Relaxed crystal structures

K3Cu2O5 (Cmmm), relaxed in r2SCAN+U:
{"group": "Cmmm", "cell": {"a": 15.701, "b": 5.403, "c": 4.305}, "sites": [["K", "2b", 0.5, 0, 0], ["K", "4h", 0.1108, 0, 0.5], ["Cu", "4g", 0.2513, 0, 0], ["O", "2a", 0, 0, 0], ["O", "8p", 0.1718, 0.2491, 0]]}

Rb3Cu2O5 (Cmcm), relaxed in r2SCAN+U:
{"group": "Cmcm", "cell": {"a": 5.428, "b": 18.112, "c": 8.798}, "sites": [["Rb", "4c", 0, 0.0435, 0.25], ["Rb", "8f", 0, 0.3841, 0.0194], ["Cu", "4c", 0, 0.2396, 0.25], ["Cu", "4c", 0, 0.7421, 0.25], ["O", "4c", 0, 0.5002, 0.25], ["O", "8g", 0.2466, 0.6731, 0.25], ["O", "8g", 0.2478, 0.3079, 0.25]]}

Cs3Cu2O5 (Cmcm), relaxed in r2SCAN+U:
{"group": "Cmcm", "cell": {"a": 5.396, "b": 19.793, "c": 9.462}, "sites": [["Cs", "4c", 0, 0.0462, 0.25], ["Cs", "8f", 0, 0.3762, 0.0284], ["Cu", "4c", 0, 0.2341, 0.25], ["Cu", "4c", 0, 0.7357, 0.25], ["O", "4c", 0, 0.4998, 0.25], ["O", "8g", 0.2482, 0.6728, 0.25], ["O", "8g", 0.2488, 0.2965, 0.25]]}

Rb7Cu6O13 (Cmcm), relaxed in r2SCAN+U:
{"group": "Cmcm", "cell": {"a": 5.429, "b": 41.342, "c": 9.277}, "sites": [["Rb", "4c", 0, 0.0147, 0.25], ["Rb", "8f", 0, 0.4518, 0.0125], ["Rb", "8f", 0, 0.1611, 0.0012], ["Rb", "4c", 0, 0.6924, 0.25], ["Rb", "4c", 0, 0.3064, 0.25], ["Cu", "4c", 0, 0.1024, 0.25], ["Cu", "4c", 0, 0.6033, 0.25], ["Cu", "4c", 0, 0.8953, 0.25], ["Cu", "4c", 0, 0.394, 0.25], ["Cu", "8f", 0, 0.2494, -0.0003], ["O", "4c", 0, 0.4999, 0.25], ["O", "8g", 0.2527, 0.0733, 0.25], ["O", "8g", 0.247, 0.1323, 0.25], ["O", "8g", 0.2527, 0.9241, 0.25], ["O", "8g", 0.2459, 0.8651, 0.25], ["O", "16h", 0.2538, 0.2205, 0.0024]]}

Rb3Cu2O5 (Cmcm), relaxed in r2SCANh:
{"group": "Cmcm", "cell": {"a": 5.393, "b": 18.238, "c": 8.75}, "sites": [["Rb", "4c", 0, 0.0455, 0.25], ["Rb", "8f", 0, 0.3841, 0.0206], ["Cu", "4c", 0, 0.2395, 0.25], ["Cu", "4c", 0, 0.7419, 0.25], ["O", "4c", 0, 0.5001, 0.25], ["O", "8g", 0.2466, 0.6741, 0.25], ["O", "8g", 0.2476, 0.3067, 0.25]]}

Cu2Si2O7 (R3), relaxed in r2SCAN+U:
{"group": "R3", "cell": {"a": 14.585, "c": 7.639}, "sites": [["Cu", "9b", 0.4015, 0.3958, 0.0631], ["Cu", "9b", 0.5911, 0.603, 0.9621], ["Si", "9b", 0.1678, 0.2157, 0.0437], ["Si", "9b", 0.8269, 0.779, 0.977], ["O", "9b", 0.0625, 0.1774, 0.926], ["O", "9b", 0.933, 0.817, 0.093], ["O", "9b", 0.2695, 0.3037, 0.931], ["O", "9b", 0.7204, 0.6996, 0.0876], ["O", "9b", 0.1579, 0.2717, 0.2203], ["O", "9b", 0.8349, 0.7166, 0.8075], ["O", "9b", 0.2082, 0.2154, 0.5602]]}

Cu12Si12O37 (P1), relaxed in r2SCAN+U:
{"group": "P1", "cell": {"a": 9.825, "b": 9.801, "c": 9.837, "alpha": 94.89, "beta": 95.04, "gamma": 94.87}, "sites": [["Cu", "1a", 0.6186, 0.0379, 0.4269], ["Cu", "1a", 0.0411, 0.4155, 0.6061], ["Cu", "1a", 0.4234, 0.6171, 0.038], ["Cu", "1a", 0.3807, 0.9629, 0.5701], ["Cu", "1a", 0.9609, 0.5728, 0.3809], ["Cu", "1a", 0.5703, 0.3798, 0.9614], ["Cu", "1a", 0.1152, 0.5358, 0.9236], ["Cu", "1a", 0.5344, 0.9258, 0.1176], ["Cu", "1a", 0.938, 0.1261, 0.5288], ["Cu", "1a", 0.8795, 0.4604, 0.0719], ["Cu", "1a", 0.4595, 0.0715, 0.8792], ["Cu", "1a", 0.0706, 0.8789, 0.4599], ["Si", "1a", 0.8405, 0.9753, 0.2335], ["Si", "1a", 0.9737, 0.2336, 0.843], ["Si", "1a", 0.2324, 0.8424, 0.9746], ["Si", "1a", 0.1542, 0.0215, 0.7609], ["Si", "1a", 0.0199, 0.7629, 0.1532], ["Si", "1a", 0.7616, 0.1543, 0.0216], ["Si", "1a", 0.3411, 0.4762, 0.735], ["Si", "1a", 0.4769, 0.7348, 0.3434], ["Si", "1a", 0.7346, 0.3444, 0.478], ["Si", "1a", 0.6552, 0.5215, 0.2633], ["Si", "1a", 0.5215, 0.2643, 0.6554], ["Si", "1a", 0.2643, 0.6562, 0.5225], ["O", "1a", 0.8824, 0.8446, 0.1377], ["O", "1a", 0.8452, 0.1363, 0.8865], ["O", "1a", 0.1373, 0.8851, 0.8438], ["O", "1a", 0.111, 0.1521, 0.8559], ["O", "1a", 0.1485, 0.8603, 0.1095], ["O", "1a", 0.8579, 0.1118, 0.1515], ["O", "1a", 0.3862, 0.348, 0.6388], ["O", "1a", 0.3483, 0.6378, 0.3877], ["O", "1a", 0.6384, 0.3857, 0.3472], ["O", "1a", 0.6137, 0.6525, 0.3589], ["O", "1a", 0.6514, 0.3606, 0.6133], ["O", "1a", 0.3586, 0.614, 0.654], ["O", "1a", 0.68, 0.9497, 0.2634], ["O", "1a", 0.9397, 0.2647, 0.6836], ["O", "1a", 0.2612, 0.6811, 0.9483], ["O", "1a", 0.3147, 0.0496, 0.7323], ["O", "1a", 0.05, 0.7335, 0.3132], ["O", "1a", 0.733, 0.3155, 0.0486], ["O", "1a", 0.1792, 0.4476, 0.7605], ["O", "1a", 0.4465, 0.7637, 0.183], ["O", "1a", 0.7661, 0.1836, 0.4498], ["O", "1a", 0.816, 0.5482, 0.2343], ["O", "1a", 0.5486, 0.234, 0.8157], ["O", "1a", 0.2349, 0.8174, 0.5473], ["O", "1a", 0.938, 0.9891, 0.3768], ["O", "1a", 0.9914, 0.3769, 0.9409], ["O", "1a", 0.3762, 0.9397, 0.9909], ["O", "1a", 0.0534, 0.0028, 0.6191], ["O", "1a", 0.0036, 0.6195, 0.055], ["O", "1a", 0.6178, 0.0569, 0.0054], ["O", "1a", 0.4363, 0.4907, 0.88], ["O", "1a", 0.4939, 0.8783, 0.4414], ["O", "1a", 0.8751, 0.4474, 0.4972], ["O", "1a", 0.5568, 0.5056, 0.1202], ["O", "1a", 0.5062, 0.1214, 0.5567], ["O", "1a", 0.1194, 0.5608, 0.5067], ["O", "1a", 0.0809, 0.261, 0.4791]]}

Cu6B12O25 (C2), relaxed in r2SCAN+U:
{"group": "C2", "cell": {"a": 16.326, "b": 5.64, "c": 11.481, "beta": 135.16}, "sites": [["Cu", "2a", 0, 0.53, 0], ["Cu", "2b", 0, 0.2651, 0.5], ["Cu", "4c", 0.2508, 0.141, 0.1694], ["Cu", "4c", 0.9189, 0.8885, 0.6753], ["B", "4c", 0.2476, 0.1395, 0.7471], ["B", "4c", 0.4999, 0.8893, 0.2489], ["B", "4c", 0.1491, 0.7114, 0.9633], ["B", "4c", 0.8144, 0.3175, 0.6667], ["B", "4c", 0.1469, 0.0663, 0.8322], ["B", "4c", 0.1846, 0.4628, 0.5362], ["O", "4c", 0.2503, 0.1402, 0.3344], ["O", "4c", 0.0844, 0.8878, 0.8342], ["O", "4c", 0.2499, 0.1374, 0.0031], ["O", "4c", 0.7529, 0.8893, 0.5036], ["O", "4c", 0.0718, 0.508, 0.9136], ["O", "4c", 0.8393, 0.5201, 0.7705], ["O", "4c", 0.0687, 0.2686, 0.7287], ["O", "4c", 0.1576, 0.261, 0.5874], ["O", "4c", 0.1925, 0.8117, 0.1169], ["O", "4c", 0.9259, 0.2197, 0.7394], ["O", "4c", 0.1857, 0.967, 0.7592], ["O", "4c", 0.0739, 0.5632, 0.3842], ["O", "2a", 0, 0.8769, 0]]}

Cu6B12O25 (C2), relaxed in r2SCANh:
{"group": "C2", "cell": {"a": 16.279, "b": 5.623, "c": 11.445, "beta": 135.16}, "sites": [["Cu", "2a", 0, 0.53, 0], ["Cu", "2b", 0, 0.2624, 0.5], ["Cu", "4c", 0.2512, 0.1378, 0.1699], ["Cu", "4c", 0.9189, 0.8862, 0.6747], ["B", "4c", 0.2474, 0.1368, 0.7471], ["B", "4c", 0.5, 0.8867, 0.2489], ["B", "4c", 0.1493, 0.7089, 0.9636], ["B", "4c", 0.8145, 0.3146, 0.6668], ["B", "4c", 0.1469, 0.0637, 0.8323], ["B", "4c", 0.1846, 0.46, 0.5362], ["O", "4c", 0.2503, 0.1373, 0.3342], ["O", "4c", 0.0842, 0.8854, 0.8342], ["O", "4c", 0.25, 0.1345, 0.0034], ["O", "4c", 0.753, 0.8868, 0.5037], ["O", "4c", 0.0715, 0.5057, 0.9138], ["O", "4c", 0.8396, 0.5171, 0.7712], ["O", "4c", 0.0686, 0.2663, 0.7285], ["O", "4c", 0.1573, 0.258, 0.587], ["O", "4c", 0.1931, 0.8093, 0.1173], ["O", "4c", 0.9258, 0.2166, 0.7391], ["O", "4c", 0.1858, 0.9638, 0.7594], ["O", "4c", 0.0741, 0.561, 0.384], ["O", "2a", 0, 0.8706, 0]]}

Cu6B12O25 (P1), relaxed in r2SCAN+U:
{"group": "P1", "cell": {"a": 8.551, "b": 5.665, "c": 11.62, "alpha": 89.55, "beta": 130.48, "gamma": 69.84}, "sites": [["Cu", "1a", 0, 0.52, 0], ["Cu", "1a", 0.0012, 0.2601, 0.5026], ["Cu", "1a", 0.5142, 0.908, 0.1821], ["Cu", "1a", 0.5014, 0.3911, 0.8363], ["Cu", "1a", 0.8254, 0.9728, 0.659], ["Cu", "1a", 0.1536, 0.8144, 0.3297], ["B", "1a", 0.5068, 0.8917, 0.7546], ["B", "1a", 0.5134, 0.3852, 0.274], ["B", "1a", 0.9963, 0.3967, 0.2521], ["B", "1a", -0.0086, 0.376, 0.7447], ["B", "1a", 0.2526, 0.5707, 0.9298], ["B", "1a", 0.6941, 0.8677, 0.0355], ["B", "1a", 0.6222, 0.5058, 0.6661], ["B", "1a", 0.3737, 0.1371, 0.3417], ["B", "1a", 0.2921, 0.9136, 0.8286], ["B", "1a", 0.6947, 0.2327, 0.1661], ["B", "1a", 0.3617, 0.2884, 0.5385], ["B", "1a", 0.6321, 0.6491, 0.4712], ["O", "1a", 0.5219, 0.8958, 0.3529], ["O", "1a", 0.4844, 0.4051, 0.662], ["O", "1a", 0.1503, 0.786, 0.7986], ["O", "1a", 0.8169, 0.9872, 0.1592], ["O", "1a", 0.4848, 0.8959, -0.0013], ["O", "1a", 0.4894, 0.4107, 1.0019], ["O", "1a", 0.4983, 0.1483, 0.5045], ["O", "1a", 0.4871, 0.6536, 0.4993], ["O", "1a", 0.1308, 0.4156, 0.8984], ["O", "1a", 0.8621, 0.5856, 0.0943], ["O", "1a", 0.6855, 0.6771, 0.7721], ["O", "1a", 0.3216, 0.3651, 0.2383], ["O", "1a", 0.1343, 0.1908, 0.7239], ["O", "1a", 0.8555, 0.3445, 0.2712], ["O", "1a", 0.3194, 0.1072, 0.5959], ["O", "1a", 0.693, 0.4042, 0.4282], ["O", "1a", 0.6227, 0.0036, 0.8877], ["O", "1a", 0.8403, 0.2843, 0.7315], ["O", "1a", 0.1525, 0.1456, 0.2695], ["O", "1a", 0.3954, 0.7734, 0.773], ["O", "1a", 0.6215, 0.1709, 0.2416], ["O", "1a", 0.1366, 0.4973, 0.3862], ["O", "1a", 0.8481, 0.6283, 0.6163], ["O", "1a", 0.203, 0.7219, 0.0162], ["O", "1a", 0.4163, 0.6488, 0.1716]]}

Cu6B12O25 (P1), relaxed in r2SCAN+U:
{"group": "P1", "cell": {"a": 8.662, "b": 5.732, "c": 11.582, "alpha": 89.01, "beta": 130.95, "gamma": 70.07}, "sites": [["Cu", "1a", 0.9913, 0.5166, 0.0087], ["Cu", "1a", -0.008, 0.2293, 0.4866], ["Cu", "1a", 0.4958, 0.8852, 0.1627], ["Cu", "1a", 0.4904, 0.3571, 0.8233], ["Cu", "1a", 0.831, 0.9193, 0.6651], ["Cu", "1a", 0.1518, 0.7828, 0.3184], ["B", "1a", 0.4982, 0.8487, 0.7418], ["B", "1a", 0.5033, 0.3731, 0.2514], ["B", "1a", 0.9956, 0.359, 0.2446], ["B", "1a", 0.978, 0.3208, 0.7276], ["B", "1a", 0.3075, 0.57, 0.9722], ["B", "1a", 0.6933, 0.8365, 0.0273], ["B", "1a", 0.6113, 0.4683, 0.6523], ["B", "1a", 0.3717, 0.1088, 0.3314], ["B", "1a", 0.2935, 0.8905, 0.8234], ["B", "1a", 0.6987, 0.19, 0.16], ["B", "1a", 0.3597, 0.2463, 0.5291], ["B", "1a", 0.6237, 0.6212, 0.4576], ["O", "1a", 0.5088, 0.8684, 0.3361], ["O", "1a", 0.4774, 0.367, 0.6506], ["O", "1a", 0.1699, 0.7907, 0.8328], ["O", "1a", 0.8193, 0.9518, 0.1518], ["O", "1a", 0.4909, 0.8724, -0.0093], ["O", "1a", 0.4887, 0.3696, 0.9924], ["O", "1a", 0.4985, 0.1042, 0.498], ["O", "1a", 0.4787, 0.6231, 0.4848], ["O", "1a", 0.396, 0.6154, 0.1225], ["O", "1a", 0.8513, 0.5543, 0.0859], ["O", "1a", 0.6744, 0.6312, 0.7621], ["O", "1a", 0.3219, 0.3451, 0.2308], ["O", "1a", 0.1196, 0.1584, 0.7033], ["O", "1a", 0.86, 0.299, 0.2644], ["O", "1a", 0.314, 0.0673, 0.5837], ["O", "1a", 0.6797, 0.3955, 0.4072], ["O", "1a", 0.6208, -0.0371, 0.8759], ["O", "1a", 0.8169, 0.2453, 0.7055], ["O", "1a", 0.1484, 0.1195, 0.2557], ["O", "1a", 0.3821, 0.7404, 0.762], ["O", "1a", 0.6219, 0.1377, 0.2348], ["O", "1a", 0.1365, 0.4574, 0.3764], ["O", "1a", 0.8467, 0.5886, 0.6154], ["O", "1a", 0.1192, 0.5136, 0.9273], ["O", "1a", 0.1463, 0.2688, 0.9047]]}

Cu6B12O25 (P1), relaxed in r2SCAN+U:
{"group": "P1", "cell": {"a": 8.61, "b": 5.652, "c": 11.496, "alpha": 90.19, "beta": 131.75, "gamma": 70.61}, "sites": [["Cu", "1a", 0, 0.53, 0], ["Cu", "1a", 0.0065, 0.2521, 0.5027], ["Cu", "1a", 0.4986, 0.8887, 0.1681], ["Cu", "1a", 0.5102, 0.3767, 0.836], ["Cu", "1a", 0.841, 0.9556, 0.6755], ["Cu", "1a", 0.1668, 0.7943, 0.3267], ["B", "1a", 0.5037, 0.8792, 0.751], ["B", "1a", 0.5119, 0.3605, 0.2644], ["B", "1a", 1.0053, 0.3789, 0.2523], ["B", "1a", 0.0033, 0.373, 0.751], ["B", "1a", 0.2922, 0.5459, 0.9532], ["B", "1a", 0.7068, 0.8488, 0.0393], ["B", "1a", 0.6326, 0.492, 0.668], ["B", "1a", 0.3776, 0.1155, 0.3384], ["B", "1a", 0.2991, 0.9055, 0.8334], ["B", "1a", 0.7115, 0.2052, 0.1707], ["B", "1a", 0.3737, 0.2666, 0.5396], ["B", "1a", 0.6357, 0.6345, 0.4662], ["O", "1a", 0.5107, 0.875, 0.3397], ["O", "1a", 0.5029, 0.3802, 0.6673], ["O", "1a", 0.1714, 0.7868, 0.8315], ["O", "1a", 0.8342, 0.9636, 0.1675], ["O", "1a", 0.5005, 0.8795, 0.0039], ["O", "1a", 0.5068, 0.3822, 1.0019], ["O", "1a", 0.5112, 0.1203, 0.508], ["O", "1a", 0.4983, 0.629, 0.4978], ["O", "1a", 0.1471, 0.4202, 0.9114], ["O", "1a", 0.8637, 0.5693, 0.0917], ["O", "1a", 0.6829, 0.6702, 0.7702], ["O", "1a", 0.3323, 0.3386, 0.2386], ["O", "1a", 0.1411, 0.1829, 0.7286], ["O", "1a", 0.8652, 0.3289, 0.274], ["O", "1a", 0.3209, 0.0931, 0.5923], ["O", "1a", 0.688, 0.407, 0.4121], ["O", "1a", 0.6259, -0.0107, 0.8881], ["O", "1a", 0.8537, 0.2799, 0.7381], ["O", "1a", 0.1545, 0.1317, 0.2663], ["O", "1a", 0.3828, 0.7656, 0.7649], ["O", "1a", 0.6265, 0.1484, 0.2391], ["O", "1a", 0.1526, 0.4776, 0.3879], ["O", "1a", 0.8573, 0.6206, 0.6169], ["O", "1a", 0.3643, 0.6218, 0.1103], ["O", "1a", 0.1424, 0.8026, 0.0555]]}
